Relaxed structures: P63/mmc V2AlC(0001) on Pnma Ca2SiO4(010)

8 cells of V2AlC(0001) on 1 of Ca2SiO4(010), with [1-100] along [001]; the film is strained by +1.7% and −3.0% in the plane and +0.4% along its normal. The learned potential PET-MAD placed the film on the substrate, for up to three pairs of terminations. DFT then relaxed up to 6 Å on each side of the interface, with the rest of the substrate held and the rest of the film rigid, and the same atoms of each slab alone.

The interface (16 Al, 16 C, 24 Ca, 48 O, 12 Si and 32 V atoms), relaxed in r2SCAN+rVV10:
148
Lattice="5.0723 0 0 0 11.1736 0 0 0 46.08" pbc="T T F"
O 3.615 1.5 6.997
Ca 4.864 10.66 6.977
O 4.601 8.242 7.47
O 4.279 5.368 8.123
O 1.182 0.945 8.243
Si 2.817 1.035 8.331
Ca 4.944 3.193 8.357
Si 4.879 6.88 8.417
O 1.393 6.76 8.62
O 3.411 10.685 8.576
Ca 2.585 8.597 8.75
O 3.419 1.922 9.586
O 4.052 7.295 9.825
Ca 2.632 5.454 9.869
Ca 5.036 0.123 10.138
O 0.966 3.671 10.4
O 1.412 9.444 10.476
Si 0.379 4.486 11.712
O 3.826 4.514 11.729
O 1.086 5.967 11.686
Ca 5.062 7.978 11.748
O 3.771 10.173 11.733
O 1.507 0.483 11.783
Ca 2.578 2.485 11.774
Si 2.149 10.131 11.766
O 1.028 3.767 13.053
O 1.508 9.353 13.053
Ca 0 0 13.425
Ca 2.536 5.587 13.425
O 3.564 1.82 13.797
O 4.044 7.407 13.797
O 1.276 1.039 15.111
Si 2.902 1.081 15.111
Ca 0.053 3.136 15.111
O 4.046 5.149 15.111
O 1.26 6.626 15.111
Si 4.707 6.668 15.111
Ca 2.483 8.723 15.111
O 3.563 10.736 15.111
O 3.564 1.82 16.425
O 4.044 7.407 16.425
Ca 0 0 16.797
Ca 2.536 5.587 16.797
O 1.028 3.767 17.17
O 1.508 9.353 17.17
O 1.51 0.437 18.484
Ca 2.59 2.45 18.484
Si 0.366 4.506 18.484
O 3.812 4.548 18.484
O 1.026 6.024 18.484
Ca 5.019 8.037 18.484
Si 2.17 10.092 18.484
O 3.796 10.135 18.484
O 1.028 3.767 19.798
O 1.508 9.353 19.798
Ca 0 0 20.17
Ca 2.536 5.587 20.17
O 3.564 1.82 20.542
O 4.044 7.407 20.542
Ca 0.041 3.066 21.792
O 4.091 5.08 21.761
O 1.231 6.609 21.843
Si 4.678 6.628 21.843
Ca 2.519 8.776 21.828
O 1.291 1.07 21.855
Si 2.916 1.081 21.872
O 3.642 10.785 21.916
O 3.507 1.916 23.167
O 3.904 7.271 23.152
Ca 2.452 5.171 23.287
O 1.553 9.665 23.724
Ca 0.103 0.306 23.8
O 0.965 3.528 24.128
O 0.94 6.041 24.75
Ca 0.122 8.23 24.811
O 3.944 10.088 25.024
O 3.744 4.59 25.08
Si 2.346 10.042 25.133
Si 0.29 4.606 25.179
Ca 2.633 2.384 25.315
O 1.689 0.269 25.648
Ca 2.828 6.655 25.81
O 1.937 8.745 26.049
O 0.845 4.342 26.729
V 1.626 0.322 27.966
V 1.583 8.523 28.046
V 4.174 4.426 28.144
V 4.172 9.967 28.069
V 4.08 1.658 28.186
V 1.557 3.035 28.176
V 1.529 5.769 28.241
V 4.137 7.164 28.28
C 5.006 0.213 29.116
C 2.456 10.004 29.052
C 2.431 1.605 29.241
C 5.004 8.616 29.222
C 4.969 3.006 29.273
C 2.445 4.399 29.274
C 4.968 5.784 29.346
C 2.43 7.202 29.277
V 3.302 0.19 30.317
V 0.773 1.581 30.349
V 3.289 8.642 30.345
V 0.803 10.015 30.272
V 3.287 2.995 30.382
V 0.746 4.383 30.433
V 3.277 5.789 30.413
V 0.771 7.222 30.413
Al 1.644 0.214 32.537
Al 4.18 1.611 32.537
Al 1.644 3.008 32.537
Al 4.18 4.404 32.537
Al 1.644 5.801 32.537
Al 4.18 7.198 32.537
Al 1.644 8.595 32.537
Al 4.18 9.991 32.537
V 3.312 0.215 34.691
V 0.776 1.611 34.691
V 3.312 3.008 34.691
V 0.776 4.405 34.691
V 3.312 5.802 34.691
V 0.776 7.198 34.691
V 3.312 8.595 34.691
V 0.776 9.992 34.691
C 4.998 0.215 35.832
C 2.461 1.612 35.832
C 4.998 3.008 35.832
C 2.461 4.405 35.832
C 4.998 5.802 35.832
C 2.461 7.198 35.832
C 4.998 8.595 35.832
C 2.461 9.992 35.832
V 1.609 0.214 36.96
V 4.145 1.611 36.96
V 1.609 3.008 36.96
V 4.145 4.404 36.96
V 1.609 5.801 36.96
V 4.145 7.198 36.96
V 1.609 8.595 36.96
V 4.145 9.991 36.96
Al 3.279 0.217 39.168
Al 0.743 1.614 39.168
Al 3.279 3.01 39.168
Al 0.743 4.407 39.168
Al 3.279 5.804 39.168
Al 0.743 7.2 39.168
Al 3.279 8.597 39.168
Al 0.743 9.994 39.168

The strained slab of P63/mmc V2AlC(0001) alone (16 Al, 16 C and 32 V atoms), relaxed in r2SCAN+rVV10:
64
Lattice="5.0723 0 0 0 11.1736 0 0 0 25.6" pbc="T T F"
V 1.593 0.239 7.288
V 4.129 1.635 7.288
V 1.594 3.032 7.287
V 4.129 4.429 7.287
V 1.593 5.825 7.288
V 4.129 7.222 7.287
V 1.593 8.619 7.288
V 4.129 10.016 7.287
C 4.992 0.239 8.345
C 2.456 1.635 8.345
C 4.992 3.032 8.344
C 2.456 4.429 8.345
C 4.992 5.825 8.345
C 2.456 7.222 8.345
C 4.992 8.619 8.345
C 2.456 10.016 8.345
V 3.311 0.239 9.505
V 0.775 1.636 9.505
V 3.311 3.032 9.504
V 0.775 4.429 9.504
V 3.311 5.826 9.505
V 0.774 7.222 9.505
V 3.311 8.619 9.504
V 0.774 10.016 9.504
Al 1.652 0.239 11.676
Al 4.189 1.635 11.676
Al 1.652 3.032 11.676
Al 4.189 4.429 11.676
Al 1.652 5.825 11.676
Al 4.189 7.222 11.676
Al 1.652 8.619 11.676
Al 4.189 10.015 11.676
V 3.321 0.239 13.829
V 0.784 1.636 13.829
V 3.321 3.032 13.829
V 0.784 4.429 13.829
V 3.321 5.826 13.829
V 0.784 7.223 13.829
V 3.321 8.619 13.829
V 0.784 10.016 13.829
C 5.006 0.239 14.97
C 2.47 1.636 14.97
C 5.006 3.032 14.97
C 2.47 4.429 14.97
C 5.006 5.826 14.97
C 2.47 7.223 14.97
C 5.006 8.619 14.97
C 2.47 10.016 14.97
V 1.617 0.238 16.099
V 4.153 1.635 16.099
V 1.617 3.032 16.099
V 4.153 4.429 16.099
V 1.617 5.825 16.099
V 4.153 7.222 16.099
V 1.617 8.619 16.099
V 4.153 10.015 16.099
Al 3.287 0.241 18.307
Al 0.751 1.638 18.307
Al 3.287 3.034 18.307
Al 0.751 4.431 18.307
Al 3.287 5.828 18.307
Al 0.751 7.225 18.307
Al 3.287 8.621 18.307
Al 0.751 10.018 18.307

The interface (16 Al, 16 C, 24 Ca, 48 O, 12 Si and 32 V atoms), relaxed in r2SCAN+rVV10:
148
Lattice="5.0723 0 0 0 11.1736 0 0 0 46.08" pbc="T T F"
O 3.615 1.5 6.781
Ca 4.864 10.66 6.761
O 4.601 8.242 7.254
O 4.279 5.368 7.907
O 1.182 0.945 8.027
Si 2.817 1.035 8.115
Ca 4.944 3.193 8.141
Si 4.879 6.88 8.201
O 1.393 6.76 8.404
O 3.411 10.685 8.36
Ca 2.585 8.597 8.534
O 3.419 1.922 9.37
O 4.052 7.295 9.61
Ca 2.632 5.454 9.653
Ca 5.036 0.123 9.922
O 0.966 3.671 10.184
O 1.412 9.444 10.26
Si 0.379 4.486 11.496
O 3.826 4.514 11.513
O 1.086 5.967 11.47
Ca 5.062 7.978 11.532
O 3.771 10.173 11.516
O 1.507 0.483 11.567
Ca 2.578 2.485 11.558
Si 2.149 10.131 11.55
O 1.028 3.767 12.837
O 1.508 9.353 12.837
Ca 0 0 13.209
Ca 2.536 5.587 13.209
O 3.564 1.82 13.581
O 4.044 7.407 13.581
O 1.276 1.039 14.895
Si 2.902 1.081 14.895
Ca 0.053 3.136 14.895
O 4.046 5.149 14.895
O 1.26 6.626 14.895
Si 4.707 6.668 14.895
Ca 2.483 8.723 14.895
O 3.563 10.736 14.895
O 3.564 1.82 16.209
O 4.044 7.407 16.209
Ca 0 0 16.581
Ca 2.536 5.587 16.581
O 1.028 3.767 16.954
O 1.508 9.353 16.954
O 1.51 0.437 18.268
Ca 2.59 2.45 18.268
Si 0.366 4.506 18.268
O 3.812 4.548 18.268
O 1.026 6.024 18.268
Ca 5.019 8.037 18.268
Si 2.17 10.092 18.268
O 3.796 10.135 18.268
O 1.028 3.767 19.582
O 1.508 9.353 19.582
Ca 0 0 19.954
Ca 2.536 5.587 19.954
O 3.564 1.82 20.326
O 4.044 7.407 20.326
O 1.282 1.038 21.646
Si 2.907 1.084 21.65
Ca 0.06 3.085 21.591
O 4.085 5.11 21.572
O 1.254 6.62 21.628
Si 4.702 6.648 21.618
Ca 2.49 8.762 21.668
O 3.595 10.761 21.68
O 3.55 1.885 22.94
O 3.981 7.317 22.939
Ca 2.525 5.428 23.148
Ca 5.064 0.116 23.488
O 1.05 3.663 23.708
O 1.445 9.415 23.676
O 0.961 6.041 24.767
Ca 5.051 8.155 24.826
Si 0.381 4.511 24.935
O 3.837 4.51 24.914
O 3.789 10.004 24.863
Ca 2.602 2.414 24.994
Si 2.196 10.101 24.996
O 1.632 0.447 25.055
Ca 2.645 5.986 26.17
O 1.156 3.928 26.293
O 1.612 9.174 26.256
Al 1.443 9.216 28.071
Al 1.334 3.738 28.162
Al 1.407 0.898 28.394
Al 3.869 2.295 28.367
Al 3.929 7.792 28.385
Al 3.963 10.683 28.394
Al 3.902 5.02 28.599
Al 1.207 6.508 28.603
V 4.791 0.886 30.519
V 2.245 2.293 30.509
V 2.246 7.875 30.535
V 4.81 9.243 30.479
V 2.265 10.649 30.467
V 4.791 3.652 30.555
V 2.211 5.054 30.577
V 4.74 6.468 30.623
C 3.104 0.874 31.634
C 3.125 9.269 31.634
C 0.581 10.652 31.623
C 0.576 2.263 31.672
C 3.106 3.663 31.685
C 0.548 5.059 31.711
C 3.068 6.465 31.708
C 0.57 7.873 31.681
V 1.441 0.864 32.781
V 3.961 2.256 32.8
V 1.421 3.657 32.818
V 3.94 5.06 32.831
V 1.41 6.472 32.823
V 3.954 7.882 32.81
V 1.435 9.275 32.784
V 3.975 10.656 32.776
Al 4.839 0.876 34.953
Al 2.303 2.273 34.953
Al 4.839 3.669 34.953
Al 2.303 5.066 34.953
Al 4.839 6.463 34.953
Al 2.303 7.859 34.953
Al 4.839 9.256 34.953
Al 2.303 10.653 34.953
V 1.434 0.877 37.114
V 3.97 2.274 37.114
V 1.434 3.671 37.114
V 3.97 5.067 37.114
V 1.434 6.464 37.114
V 3.97 7.861 37.114
V 1.434 9.258 37.114
V 3.97 10.654 37.114
C 3.118 0.878 38.259
C 0.582 2.275 38.259
C 3.118 3.671 38.259
C 0.582 5.068 38.259
C 3.118 6.465 38.259
C 0.582 7.861 38.259
C 3.118 9.258 38.259
C 0.582 10.655 38.259
V 4.8 0.874 39.334
V 2.264 2.271 39.334
V 4.8 3.668 39.334
V 2.264 5.064 39.334
V 4.8 6.461 39.334
V 2.264 7.858 39.334
V 4.8 9.255 39.334
V 2.264 10.651 39.334

The strained slab of P63/mmc V2AlC(0001) alone (16 Al, 16 C and 32 V atoms), relaxed in r2SCAN+rVV10:
64
Lattice="5.0723 0 0 0 11.1736 0 0 0 25.6" pbc="T T F"
Al 1.361 0.873 7.355
Al 3.897 2.27 7.355
Al 1.361 3.667 7.355
Al 3.897 5.063 7.355
Al 1.361 6.46 7.355
Al 3.897 7.857 7.355
Al 1.361 9.254 7.356
Al 3.897 10.65 7.355
V 4.755 0.873 9.504
V 2.219 2.27 9.504
V 4.755 3.667 9.504
V 2.219 5.064 9.504
V 4.755 6.46 9.504
V 2.219 7.857 9.504
V 4.755 9.254 9.504
V 2.219 10.65 9.504
C 3.08 0.873 10.642
C 0.543 2.27 10.642
C 3.08 3.667 10.642
C 0.543 5.063 10.642
C 3.08 6.46 10.642
C 0.543 7.857 10.642
C 3.08 9.254 10.642
C 0.543 10.65 10.642
V 1.401 0.873 11.777
V 3.937 2.27 11.777
V 1.401 3.667 11.777
V 3.937 5.063 11.777
V 1.401 6.46 11.777
V 3.937 7.857 11.777
V 1.401 9.254 11.777
V 3.937 10.65 11.777
Al 4.815 0.873 13.925
Al 2.279 2.269 13.925
Al 4.815 3.666 13.925
Al 2.279 5.063 13.925
Al 4.815 6.46 13.925
Al 2.279 7.856 13.925
Al 4.815 9.253 13.925
Al 2.279 10.65 13.925
V 1.409 0.874 16.085
V 3.946 2.271 16.085
V 1.409 3.668 16.085
V 3.946 5.064 16.085
V 1.409 6.461 16.085
V 3.946 7.858 16.085
V 1.409 9.254 16.085
V 3.946 10.651 16.085
C 3.094 0.875 17.23
C 0.557 2.271 17.23
C 3.094 3.668 17.23
C 0.557 5.065 17.23
C 3.094 6.462 17.23
C 0.557 7.858 17.23
C 3.094 9.255 17.23
C 0.557 10.652 17.23
V 4.776 0.871 18.306
V 2.24 2.268 18.306
V 4.776 3.664 18.306
V 2.24 5.061 18.306
V 4.776 6.458 18.306
V 2.24 7.855 18.306
V 4.776 9.251 18.306
V 2.24 10.648 18.306
